Relaxed crystal structures

Na3O(CN) (R3m), relaxed in r2SCAN:
{"group": "R3m", "cell": {"a": 6.167, "c": 8.227}, "sites": [["O", "3a", 0, 0, 0], ["Na", "9b", 0.8326, 0.1674, 0.165], ["C", "3a", 0, 0, 0.4401], ["N", "3a", 0, 0, 0.5824]]}

Cs3O(CN) (R3c), relaxed in r2SCAN:
{"group": "R3c", "cell": {"a": 8.024, "c": 19.963}, "sites": [["O", "6a", 0, 0, 0], ["Cs", "18b", 0.426, 0.0026, 0.2464], ["C", "6a", 0, 0, 0.2251], ["N", "6a", 0, 0, 0.2838]]}

Cs4O(CO3) (Cmc21), relaxed in r2SCAN:
{"group": "Cmc2_1", "cell": {"a": 5.879, "b": 20.032, "c": 7.967}, "sites": [["Cs", "4a", 0, 0.2924, 0.196], ["Cs", "4a", 0, 0.3321, 0.715], ["Cs", "4a", 0, 0.4677, 0.3295], ["Cs", "4a", 0.5, 0.4268, -0.008], ["O", "4a", 0, 0.4035, -0.0062], ["C", "4a", 0.5, 0.3615, 0.4615], ["O", "4a", 0.5, 0.363, 0.624], ["O", "4a", 0.5, 0.4164, 0.3767], ["O", "4a", 0.5, 0.3042, 0.384]]}

K4Te2(CO3) (P-6m2), relaxed in r2SCAN:
{"group": "P-6m2", "cell": {"a": 5.609, "c": 10.036}, "sites": [["K", "1e", "2/3", "1/3", 0], ["K", "2g", 0, 0, 0.1818], ["K", "1d", "1/3", "2/3", 0.5], ["Te", "2i", "2/3", "1/3", 0.3613], ["C", "1c", "1/3", "2/3", 0], ["O", "3j", 0.2003, 0.7997, 0]]}

Na4Te2(CO3) (P-6m2), relaxed in r2SCAN:
{"group": "P-6m2", "cell": {"a": 5.114, "c": 9.26}, "sites": [["Na", "1e", "2/3", "1/3", 0], ["Na", "2g", 0, 0, 0.1723], ["Na", "1d", "1/3", "2/3", 0.5], ["Te", "2i", "2/3", "1/3", 0.3499], ["C", "1c", "1/3", "2/3", 0], ["O", "3j", 0.1882, 0.8118, 0]]}

K4Te2(CO3) (P-3m1), relaxed in r2SCAN:
{"group": "P-3m1", "cell": {"a": 5.658, "c": 19.436}, "sites": [["K", "1a", 0, 0, 0], ["K", "2d", "2/3", "1/3", 0.076], ["K", "2c", 0, 0, 0.1818], ["K", "2d", "1/3", "2/3", 0.3407], ["K", "1b", 0, 0, 0.5], ["Te", "2d", "2/3", "1/3", 0.2707], ["Te", "2d", "2/3", "1/3", 0.4148], ["C", "2d", "1/3", "2/3", 0.089], ["O", "6i", 0.2017, 0.7983, 0.0882]]}

K4Te2(CO3) (Pmmn), relaxed in r2SCAN:
{"group": "Pmmn", "origin": 2, "cell": {"a": 5.967, "b": 7.333, "c": 11.834}, "sites": [["K", "2b", 0.25, 0.75, 0.0316], ["K", "4e", 0.25, 0.0077, 0.7801], ["K", "2a", 0.25, 0.25, 0.3521], ["Te", "2b", 0.25, 0.75, 0.532], ["Te", "2b", 0.25, 0.75, 0.3021], ["C", "2a", 0.25, 0.25, 0.0773], ["O", "2a", 0.25, 0.25, 0.9673], ["O", "4f", 0.0614, 0.25, 0.1315]]}

K4Te2(CO3) (P-3m1), relaxed in r2SCAN:
{"group": "P-3m1", "cell": {"a": 5.632, "c": 19.694}, "sites": [["K", "1a", 0, 0, 0], ["K", "2d", "2/3", "1/3", 0.0762], ["K", "2c", 0, 0, 0.1822], ["K", "2d", "2/3", "1/3", 0.3448], ["K", "1b", 0, 0, 0.5], ["Te", "2d", "1/3", "2/3", 0.272], ["Te", "2d", "1/3", "2/3", 0.4146], ["C", "2d", "1/3", "2/3", 0.0883], ["O", "6i", 0.201, 0.799, 0.0875]]}
